Relaxed structures: Fm-3m Au(111) on F-43m BeTe(111)B

7 cells of Au(111) on 4 of BeTe(111)B, with [3-1-2] along [10-1]; the film is strained by +3.8% and +3.8% in the plane and −4.9% along its normal. The learned potential PET-MAD placed the film on the substrate, for up to three pairs of terminations. DFT then relaxed up to 6 Å on each side of the interface, with the rest of the substrate held and the rest of the film rigid, and the same atoms of each slab alone.

The interface (35 Au, 28 Be and 28 Te atoms), relaxed in r2SCAN+rVV10:
91
Lattice="7.983 0 0 -3.9915 6.9135 0 0 0 48" pbc="T T F"
Te 5.963 3.17 6.616
Be 5.987 3.401 8.825
Be 1.998 3.535 9.663
Be 0.058 6.884 9.681
Be 3.943 6.885 9.679
Te 2.001 1.167 9.865
Te -0.06 4.577 9.924
Te 4.057 4.577 9.931
Te 5.992 1.202 9.993
Be -0.003 4.609 12.437
Be 3.993 4.609 12.439
Be 1.995 1.154 12.456
Be 5.987 1.15 12.467
Te 0 2.304 13.229
Te 3.991 2.304 13.229
Te -1.996 5.761 13.229
Te 1.996 5.761 13.229
Be 0 2.304 15.674
Be 3.991 2.304 15.674
Be -1.996 5.761 15.674
Be 1.996 5.761 15.674
Te 0 0 16.488
Te 3.991 0 16.488
Te -1.996 3.457 16.488
Te 1.996 3.457 16.488
Be 0 0 18.933
Be 3.991 0 18.933
Be -1.996 3.457 18.933
Be 1.996 3.457 18.933
Te 1.996 1.152 19.747
Te 5.987 1.152 19.747
Te 0 4.609 19.747
Te 3.991 4.609 19.747
Be 1.996 1.152 22.192
Be 5.987 1.152 22.192
Be 0 4.609 22.192
Be 3.991 4.609 22.192
Te 0 2.304 23.006
Te 3.991 2.304 23.006
Te -1.996 5.761 23.006
Te 1.996 5.761 23.006
Be 3.984 2.301 25.419
Be 0.004 2.29 25.489
Be -2.018 5.752 25.49
Be 1.992 5.774 25.489
Te 3.963 0.003 26.263
Te 5.981 3.434 26.269
Te 2 3.466 26.262
Te 3.982 6.911 26.327
Be 3.9 1.017 28.455
Be 5.128 2.875 28.465
Be 2.899 3.011 28.458
Be 3.976 6.911 28.785
Te 5.942 0.976 29.729
Te 1.854 1.25 29.717
Te 4.12 4.665 29.708
Au 2.8 0.979 32.272
Au 5.743 1.952 32.278
Au 0.536 3.065 32.29
Au 3.403 4.046 32.273
Au -1.651 4.949 32.318
Au 1.085 5.895 32.273
Au 0.015 0.037 32.37
Au 4.004 2.357 34.473
Au -1.16 3.28 34.547
Au 1.754 4.325 34.547
Au 6.276 0.327 34.558
Au 1.148 1.403 34.557
Au 4.615 5.293 34.561
Au -0.555 6.353 34.551
Au 4.602 0.706 36.778
Au -0.53 1.693 36.778
Au 2.321 2.681 36.778
Au 5.172 3.668 36.778
Au 0.041 4.656 36.778
Au 2.892 5.644 36.778
Au -2.24 6.631 36.778
Au 0.044 0.046 39.031
Au 2.895 1.034 39.031
Au 5.746 2.021 39.031
Au 0.614 3.009 39.031
Au 3.465 3.997 39.031
Au -1.667 4.984 39.031
Au 1.184 5.972 39.031
Au 6.317 0.376 41.325
Au 1.185 1.364 41.325
Au 4.036 2.351 41.325
Au -1.095 3.339 41.325
Au 1.755 4.327 41.325
Au 4.607 5.314 41.325
Au -0.525 6.302 41.325

The slab of F-43m BeTe(111)B alone (28 Be and 28 Te atoms), relaxed in r2SCAN+rVV10:
56
Lattice="7.983 0 0 -3.9915 6.9135 0 0 0 38.4" pbc="T T F"
Te 5.963 3.17 7.671
Be 5.987 3.401 9.88
Be 1.998 3.535 10.718
Be 0.058 6.884 10.736
Be 3.943 6.885 10.734
Te 2.001 1.167 10.92
Te 5.992 1.202 11.048
Te -0.06 4.577 10.979
Te 4.057 4.577 10.986
Be 1.995 1.154 13.511
Be 5.987 1.15 13.522
Be -0.003 4.609 13.492
Be 3.993 4.609 13.494
Te 0 2.304 14.284
Te 3.991 2.304 14.284
Te -1.996 5.761 14.284
Te 1.996 5.761 14.284
Be 0 2.304 16.729
Be 3.991 2.304 16.729
Be -1.996 5.761 16.729
Be 1.996 5.761 16.729
Te 0 0 17.543
Te 3.991 0 17.543
Te -1.996 3.457 17.543
Te 1.996 3.457 17.543
Be 0 0 19.988
Be 3.991 0 19.988
Be -1.996 3.457 19.988
Be 1.996 3.457 19.988
Te 1.996 1.152 20.802
Te 5.987 1.152 20.802
Te 0 4.609 20.802
Te 3.991 4.609 20.802
Be 1.996 1.152 23.247
Be 5.987 1.152 23.247
Be 0 4.609 23.247
Be 3.991 4.609 23.247
Te 0 2.304 24.061
Te 3.991 2.304 24.061
Te -1.996 5.761 24.061
Te 1.996 5.761 24.061
Be -0.002 2.282 26.509
Be 3.988 2.305 26.501
Be -2.02 5.774 26.508
Be 2.013 5.773 26.509
Te 7.977 0.002 27.303
Te -1.986 3.468 27.322
Te 1.974 3.468 27.323
Te -0.006 6.897 27.322
Be 7.973 0.003 29.727
Be 3.98 0.553 29.666
Be 2.467 3.182 29.669
Be 5.5 3.186 29.666
Te 1.948 1.138 30.72
Te 6.011 1.136 30.724
Te 3.978 4.653 30.72

The strained slab of Fm-3m Au(111) alone (35 Au atoms), relaxed in r2SCAN+rVV10:
35
Lattice="7.983 0 0 -3.9915 6.9135 0 0 0 22.4" pbc="T T F"
Au 0.004 0.022 6.686
Au 2.855 1.01 6.686
Au 5.706 1.997 6.686
Au 0.575 2.985 6.686
Au 3.426 3.973 6.686
Au -1.706 4.96 6.686
Au 1.145 5.948 6.686
Au 6.274 0.346 8.953
Au 1.142 1.333 8.953
Au 3.993 2.321 8.953
Au -1.139 3.309 8.953
Au 1.712 4.296 8.953
Au 4.564 5.284 8.953
Au -0.568 6.272 8.953
Au 4.556 0.671 11.198
Au -0.576 1.659 11.198
Au 2.275 2.647 11.198
Au 5.126 3.634 11.198
Au -0.006 4.622 11.198
Au 2.845 5.609 11.198
Au -2.287 6.597 11.198
Au -0.002 0.012 13.451
Au 2.849 0.999 13.451
Au 5.7 1.987 13.451
Au 0.568 2.975 13.451
Au 3.419 3.962 13.451
Au -1.713 4.95 13.451
Au 1.138 5.938 13.451
Au 6.271 0.342 15.745
Au 1.139 1.329 15.745
Au 3.99 2.317 15.745
Au -1.142 3.305 15.745
Au 1.709 4.292 15.745
Au 4.56 5.28 15.745
Au -0.572 6.268 15.745
